Relaxed structures: F-43m ZnTe(110) on P3121 BaZnO2(10-10)

3 cells of ZnTe(110) on 2 of BaZnO2(10-10), with [001] along [1-210]; the film is strained by +3.8% and −3.7% in the plane and +0.5% along its normal. The learned potential PET-MAD placed the film on the substrate, for up to three pairs of terminations. DFT then relaxed up to 6 Å on each side of the interface, with the rest of the substrate held and the rest of the film rigid, and the same atoms of each slab alone.

The interface (24 Ba, 48 O, 27 Te and 51 Zn atoms), relaxed in r2SCAN+rVV10:
150
Lattice="5.8628 0 0 0 13.4023 0 0 0 51.84" pbc="T T F"
Ba 0.861 4.152 6.733
Ba 0.861 10.853 6.733
O 4.23 4.737 6.772
O 4.23 11.438 6.772
O 5.412 1.936 7.431
O 5.412 8.637 7.431
Zn 1.092 1.004 7.701
Zn 1.092 7.705 7.701
Zn 4.059 3.288 8.005
Zn 4.059 9.989 8.005
O 2.418 2.29 8.189
O 2.418 8.991 8.189
Ba 3.96 6.571 8.4
Ba 3.96 13.272 8.4
O 1.3 6.035 8.511
O 1.3 12.736 8.511
O 4.948 4.135 9.647
O 4.948 10.836 9.647
Zn 0.445 5.524 10.2
Zn 0.445 12.225 10.2
Ba 0.842 2.341 10.338
Ba 0.842 9.042 10.338
O 5.129 0.277 10.893
O 5.129 6.978 10.893
O 1.328 4.746 11.746
O 1.328 11.447 11.746
Ba 3.945 4.467 11.988
Ba 3.945 11.169 11.988
Zn 4.147 1.117 12.337
Zn 4.147 7.818 12.337
O 2.423 1.955 12.378
O 2.423 8.656 12.378
O 5.354 2.512 13.164
Zn 1.215 3.351 13.205
O 5.354 9.213 13.164
Zn 1.215 10.052 13.205
Ba 1.014 0 13.554
Ba 1.014 6.701 13.554
O 4.259 6.423 13.796
O 4.259 13.124 13.796
O 2.112 4.189 14.678
O 2.112 10.89 14.678
Ba 3.836 2.234 15.31
Zn 3.432 5.584 15.31
Ba 3.836 8.935 15.31
Zn 3.432 12.286 15.31
O 2.112 0.278 15.942
O 2.112 6.979 15.942
O 4.259 4.746 16.823
O 4.259 11.447 16.823
Ba 1.014 4.467 17.066
Ba 1.014 11.169 17.066
Zn 1.215 1.117 17.415
Zn 1.215 7.818 17.415
O 5.354 1.955 17.455
O 5.354 8.656 17.455
O 2.423 2.512 18.242
O 2.423 9.213 18.242
Zn 4.147 3.351 18.282
Zn 4.147 10.052 18.282
Ba 3.945 0 18.631
Ba 3.945 6.701 18.631
O 1.328 6.423 18.874
O 1.328 13.124 18.874
O 5.044 4.189 19.755
O 5.044 10.89 19.755
Ba 0.904 2.234 20.387
Zn 0.501 5.584 20.387
Ba 0.904 8.935 20.387
Zn 0.501 12.286 20.387
O 5.059 0.247 21.026
O 5.036 7.016 21.007
O 1.296 4.786 21.927
O 1.309 11.423 21.902
Ba 3.951 4.502 22.136
Ba 3.923 11.19 22.154
Zn 4.111 1.119 22.416
O 2.417 1.943 22.465
Zn 4.185 7.846 22.498
O 2.433 8.666 22.69
O 5.417 2.493 23.208
Zn 1.266 3.342 23.347
O 5.335 9.265 23.367
Zn 1.185 10.101 23.411
Ba 0.915 0.014 23.646
Ba 1.029 6.64 23.811
O 4.357 6.46 23.945
O 4.147 13.182 23.935
O 2.506 4.128 24.583
O 2.156 11.001 24.859
Ba 3.922 2.2 25.31
Ba 3.592 8.945 25.35
Zn 3.557 5.51 25.41
Zn 3.177 12.494 25.491
O 2.055 0.659 25.939
O 2.391 6.813 26.139
Te 5.725 4.116 27.388
Zn 1.179 1.324 27.453
Te 5.196 12.724 27.462
Zn 1.451 6.255 27.65
Te 5.72 8.36 27.812
Zn 0.808 10.698 28.046
Te 2.619 1.779 29.643
Zn 4.275 3.974 29.582
Zn 4.119 8.406 29.848
Te 2.676 10.685 29.832
Zn 4.028 12.96 29.808
Te 2.777 6.147 29.87
Zn 1.214 1.753 31.903
Te 5.591 3.93 31.898
Zn 1.178 6.149 31.94
Te 5.607 12.928 31.915
Te 5.633 8.419 31.989
Zn 1.144 10.67 31.971
Te 2.682 1.726 34.1
Zn 4.117 3.958 34.1
Te 2.682 6.193 34.1
Zn 4.117 8.426 34.1
Te 2.682 10.66 34.1
Zn 4.117 12.893 34.1
Zn 1.185 1.725 36.263
Te 5.613 3.959 36.263
Zn 1.185 6.192 36.263
Te 5.613 8.427 36.263
Zn 1.185 10.66 36.263
Te 5.613 12.894 36.263
Te 2.682 1.726 38.426
Zn 4.117 3.958 38.426
Te 2.682 6.193 38.426
Zn 4.117 8.426 38.426
Te 2.682 10.66 38.426
Zn 4.117 12.893 38.426
Zn 1.175 1.729 40.566
Te 5.594 3.964 40.611
Zn 1.175 6.196 40.566
Te 5.594 8.431 40.611
Zn 1.175 10.664 40.566
Te 5.594 12.899 40.611
Te 2.682 1.736 42.731
Te 2.682 6.204 42.731
Te 2.682 10.671 42.731
Zn 4.132 3.969 42.832
Zn 4.132 8.437 42.832
Zn 4.132 12.904 42.832
Zn 0.718 1.737 44.417
Zn 0.718 6.205 44.417
Zn 0.718 10.672 44.417
Te 5.429 3.971 45.116
Te 5.429 8.439 45.116
Te 5.429 12.906 45.116

The strained slab of F-43m ZnTe(110) alone (27 Te and 27 Zn atoms), relaxed in r2SCAN+rVV10:
54
Lattice="5.8628 0 0 0 13.4023 0 0 0 30.72" pbc="T T F"
Te 5.432 3.967 6.506
Te 5.435 8.434 6.507
Te 5.433 12.903 6.508
Zn 0.72 1.734 7.207
Zn 0.72 6.2 7.208
Zn 0.719 10.668 7.207
Zn 4.136 3.963 8.793
Zn 4.137 8.432 8.792
Zn 4.136 12.899 8.792
Te 2.684 1.731 8.894
Te 2.685 6.2 8.894
Te 2.685 10.666 8.893
Te 5.599 3.959 11.014
Te 5.599 8.427 11.014
Te 5.599 12.894 11.013
Zn 1.178 1.725 11.056
Zn 1.178 6.194 11.056
Zn 1.177 10.658 11.056
Te 2.686 1.721 13.197
Zn 4.121 3.954 13.198
Te 2.686 6.189 13.197
Zn 4.121 8.421 13.198
Te 2.686 10.656 13.197
Zn 4.121 12.889 13.198
Zn 1.189 1.72 15.361
Te 5.617 3.955 15.36
Zn 1.189 6.188 15.361
Te 5.617 8.422 15.36
Zn 1.189 10.655 15.361
Te 5.617 12.89 15.36
Te 2.686 1.721 17.523
Zn 4.121 3.954 17.524
Te 2.686 6.189 17.523
Zn 4.121 8.421 17.524
Te 2.686 10.656 17.523
Zn 4.121 12.889 17.524
Zn 1.179 1.725 19.664
Te 5.598 3.96 19.708
Zn 1.179 6.192 19.664
Te 5.598 8.427 19.708
Zn 1.179 10.659 19.664
Te 5.598 12.895 19.708
Te 2.686 1.732 21.828
Te 2.686 6.199 21.828
Te 2.686 10.667 21.828
Zn 4.136 3.965 21.929
Zn 4.136 8.432 21.929
Zn 4.136 12.9 21.929
Zn 0.722 1.733 23.514
Zn 0.722 6.2 23.514
Zn 0.722 10.668 23.514
Te 5.433 3.967 24.214
Te 5.433 8.434 24.214
Te 5.433 12.902 24.214

The interface (24 Ba, 48 O, 27 Te and 51 Zn atoms), relaxed in r2SCAN+rVV10:
150
Lattice="5.8628 0 0 0 13.4023 0 0 0 53.76" pbc="T T F"
Ba 0.974 6.277 7.234
Ba 0.974 12.978 7.234
O 4.53 0.009 7.717
O 4.53 6.71 7.717
O 2.1 4.282 8.218
O 2.1 10.984 8.218
Zn 3.482 5.579 8.818
Zn 3.482 12.28 8.818
Ba 3.741 2.219 8.86
Ba 3.741 8.92 8.86
O 2.033 0.324 9.436
O 2.033 7.025 9.436
O 4.239 4.763 10.399
O 4.239 11.465 10.399
Ba 1.034 4.463 10.617
Ba 1.034 11.164 10.617
Zn 1.183 1.115 10.957
O 5.344 1.979 10.981
Zn 1.183 7.816 10.957
O 5.344 8.681 10.981
O 2.438 2.486 11.754
Zn 4.152 3.363 11.816
O 2.438 9.187 11.754
Zn 4.152 10.064 11.816
Ba 3.942 0.011 12.177
Ba 3.942 6.713 12.177
O 1.313 6.441 12.426
O 1.313 13.142 12.426
O 5.044 4.189 13.299
O 5.044 10.89 13.299
Ba 0.904 2.234 13.931
Zn 0.501 5.584 13.931
Ba 0.904 8.935 13.931
Zn 0.501 12.286 13.931
O 5.044 0.278 14.564
O 5.044 6.979 14.564
O 1.328 4.746 15.445
O 1.328 11.447 15.445
Ba 3.945 4.467 15.687
Ba 3.945 11.169 15.687
Zn 4.147 1.117 16.036
Zn 4.147 7.818 16.036
O 2.423 1.955 16.077
O 2.423 8.656 16.077
O 5.354 2.512 16.863
Zn 1.215 3.351 16.904
O 5.354 9.213 16.863
Zn 1.215 10.052 16.904
Ba 1.014 0 17.253
Ba 1.014 6.701 17.253
O 4.259 6.423 17.495
O 4.259 13.124 17.495
O 2.112 4.189 18.376
O 2.112 10.89 18.376
Ba 3.836 2.234 19.009
Zn 3.432 5.584 19.009
Ba 3.836 8.935 19.009
Zn 3.432 12.286 19.009
O 2.112 0.278 19.641
O 2.112 6.979 19.641
O 4.259 4.746 20.522
O 4.259 11.447 20.522
Ba 1.014 4.467 20.764
Ba 1.014 11.169 20.764
Zn 1.215 1.117 21.113
Zn 1.215 7.818 21.113
O 5.354 1.955 21.154
O 5.354 8.656 21.154
O 2.45 2.479 21.904
O 2.431 9.232 21.866
Zn 4.153 3.351 21.975
Zn 4.149 10.068 22
Ba 3.96 6.708 22.272
Ba 3.966 13.4 22.372
O 1.361 6.445 22.538
O 1.274 13.116 22.701
O 5.136 4.2 23.362
O 4.917 10.958 23.517
Ba 0.975 2.206 24.04
Ba 0.944 8.949 23.995
Zn 0.585 5.639 24.075
Zn 0.466 12.269 24.276
O 5.035 6.962 24.63
O 4.98 0.265 24.923
O 1.425 4.653 25.417
Ba 3.997 4.649 25.638
O 1.113 11.148 25.705
O 2.751 8.906 25.814
Ba 3.765 11.387 25.859
O 2.737 2.314 25.956
Zn 4.347 8.015 26.016
Zn 4.368 1.421 26.286
Zn 1.388 3.352 26.845
Zn 1.347 9.624 27
O 5.473 2.808 27.183
O 5.637 8.578 27.317
Te 3.114 0.829 28.872
Zn 4.684 3.086 28.931
Te 3.305 5.434 28.893
Zn 4.859 7.849 28.906
Te 3.048 9.872 29.122
Zn 4.227 12.105 29.708
Te 0.362 3.16 31.094
Zn 1.876 5.38 31.074
Zn 1.782 0.948 31.166
Te 0.318 7.565 31.162
Zn 1.691 9.779 31.341
Te 0.357 12.079 31.3
Te 3.273 0.937 33.346
Zn 4.762 3.158 33.302
Te 3.26 5.353 33.335
Zn 4.707 7.56 33.346
Te 3.298 9.826 33.397
Zn 4.667 12.101 33.414
Zn 1.78 0.902 35.521
Te 0.345 3.137 35.521
Zn 1.78 5.37 35.521
Te 0.345 7.605 35.521
Zn 1.78 9.837 35.521
Te 0.345 12.072 35.521
Te 3.276 0.903 37.684
Zn 4.711 3.136 37.684
Te 3.276 5.371 37.684
Zn 4.711 7.604 37.684
Te 3.276 9.838 37.684
Zn 4.711 12.071 37.684
Zn 1.78 0.902 39.847
Te 0.345 3.137 39.847
Zn 1.78 5.37 39.847
Te 0.345 7.605 39.847
Zn 1.78 9.837 39.847
Te 0.345 12.072 39.847
Te 3.258 0.908 42.031
Zn 4.701 3.14 41.987
Te 3.258 5.376 42.031
Zn 4.701 7.608 41.987
Te 3.258 9.843 42.031
Zn 4.701 12.075 41.987
Te 0.345 3.148 44.152
Te 0.345 7.615 44.152
Te 0.345 12.083 44.152
Zn 1.795 0.913 44.253
Zn 1.795 5.381 44.253
Zn 1.795 9.848 44.253
Zn 4.244 3.149 45.838
Zn 4.244 7.616 45.838
Zn 4.244 12.084 45.838
Te 3.092 0.915 46.537
Te 3.092 5.383 46.537
Te 3.092 9.85 46.537

The interface (24 Ba, 48 O, 27 Te and 51 Zn atoms), relaxed in r2SCAN+rVV10:
150
Lattice="5.8628 0 0 0 13.4023 0 0 0 53.76" pbc="T T F"
O 5.218 1.656 7.232
O 5.218 8.357 7.232
Zn 1.134 1.402 7.508
Zn 1.134 8.104 7.508
O 2.515 2.436 8.21
Zn 4.291 2.989 8.164
O 2.515 9.137 8.21
Zn 4.291 9.69 8.164
Ba 3.896 6.457 8.33
Ba 3.896 13.158 8.33
O 1.398 6.549 8.723
O 1.398 13.25 8.723
O 4.978 4.204 9.422
O 4.978 10.905 9.422
Zn 0.502 5.571 10.061
Zn 0.502 12.272 10.061
Ba 0.913 2.254 10.269
Ba 0.913 8.955 10.269
O 4.96 0.233 10.752
O 4.96 6.934 10.752
O 1.249 4.733 11.648
O 1.249 11.434 11.648
Ba 3.94 4.493 11.874
Ba 3.94 11.194 11.874
Zn 4.146 1.11 12.247
Zn 4.146 7.811 12.247
O 2.423 1.955 12.31
O 2.423 8.656 12.31
O 5.354 2.512 13.096
Zn 1.215 3.351 13.137
O 5.354 9.213 13.096
Zn 1.215 10.052 13.137
Ba 1.014 0 13.486
Ba 1.014 6.701 13.486
O 4.259 6.423 13.729
O 4.259 13.124 13.729
O 2.112 4.189 14.61
O 2.112 10.89 14.61
Ba 3.836 2.234 15.242
Zn 3.432 5.584 15.242
Ba 3.836 8.935 15.242
Zn 3.432 12.286 15.242
O 2.112 0.278 15.874
O 2.112 6.979 15.874
O 4.259 4.746 16.755
O 4.259 11.447 16.755
Ba 1.014 4.467 16.997
Ba 1.014 11.169 16.997
Zn 1.215 1.117 17.347
Zn 1.215 7.818 17.347
O 5.354 1.955 17.387
O 5.354 8.656 17.387
O 2.423 2.512 18.174
Zn 4.147 3.351 18.214
O 2.423 9.213 18.174
Zn 4.147 10.052 18.214
Ba 3.945 0 18.564
Ba 3.945 6.701 18.564
O 1.328 6.423 18.806
O 1.328 13.124 18.806
O 5.044 4.189 19.687
O 5.044 10.89 19.687
Ba 0.904 2.234 20.319
Zn 0.501 5.584 20.319
Ba 0.904 8.935 20.319
Zn 0.501 12.286 20.319
O 5.044 0.278 20.951
O 5.044 6.979 20.951
O 1.32 4.688 21.8
O 1.308 11.304 21.784
Ba 3.964 4.41 22.098
Ba 3.964 11.081 22.093
Zn 4.133 1.102 22.43
O 2.463 1.992 22.354
Zn 4.221 7.784 22.517
O 2.505 8.68 22.621
O 5.367 2.475 23.268
Zn 1.236 3.294 23.291
Ba 0.992 0.032 23.36
O 5.367 9.182 23.424
Zn 1.216 10.058 23.395
Ba 1.078 6.663 23.541
O 4.263 13.04 23.776
O 4.383 6.342 23.925
O 2.215 4.068 24.732
O 2.111 10.895 24.932
Zn 3.286 12.454 25.316
Zn 3.506 5.492 25.412
Ba 3.861 2.072 25.519
Ba 3.581 8.805 25.511
O 1.889 0.494 25.58
O 2.118 6.817 25.836
Ba 0.955 4.743 26.849
O 4.317 4.416 26.877
O 4.299 12.882 26.94
Ba 0.797 12.336 27.017
Zn 3.892 4.216 28.76
Zn 3.83 13.085 28.777
Te 2.423 1.943 28.906
Te 2.749 10.608 29.09
Te 2.578 6.476 29.197
Zn 3.902 8.495 29.887
Te 5.494 4.08 31.029
Te 5.529 13.066 30.982
Zn 1.147 1.897 31.171
Zn 1.2 10.908 31.21
Zn 1.189 6.174 31.357
Te 5.808 8.556 31.484
Te 2.649 1.854 33.34
Zn 4.139 4.051 33.322
Zn 4.165 13.063 33.296
Zn 4.054 8.591 33.44
Te 2.685 10.857 33.386
Te 2.723 6.293 33.453
Zn 1.176 1.864 35.539
Te 5.604 4.099 35.539
Zn 1.176 6.331 35.539
Te 5.604 8.566 35.539
Zn 1.176 10.799 35.539
Te 5.604 13.034 35.539
Te 2.673 1.865 37.702
Zn 4.107 4.098 37.702
Te 2.673 6.332 37.702
Zn 4.107 8.565 37.702
Te 2.673 10.8 37.702
Zn 4.107 13.033 37.702
Zn 1.176 1.864 39.865
Te 5.604 4.099 39.864
Zn 1.176 6.331 39.865
Te 5.604 8.566 39.864
Zn 1.176 10.799 39.865
Te 5.604 13.034 39.864
Te 2.654 1.87 42.049
Zn 4.097 4.102 42.005
Te 2.654 6.337 42.049
Zn 4.097 8.569 42.005
Te 2.654 10.805 42.049
Zn 4.097 13.037 42.005
Te 5.604 4.109 44.169
Te 5.604 8.577 44.169
Te 5.604 13.044 44.169
Zn 1.191 1.875 44.27
Zn 1.191 6.342 44.27
Zn 1.191 10.81 44.27
Zn 3.64 4.11 45.856
Zn 3.64 8.578 45.856
Zn 3.64 13.045 45.856
Te 2.488 1.877 46.555
Te 2.488 6.344 46.555
Te 2.488 10.812 46.555
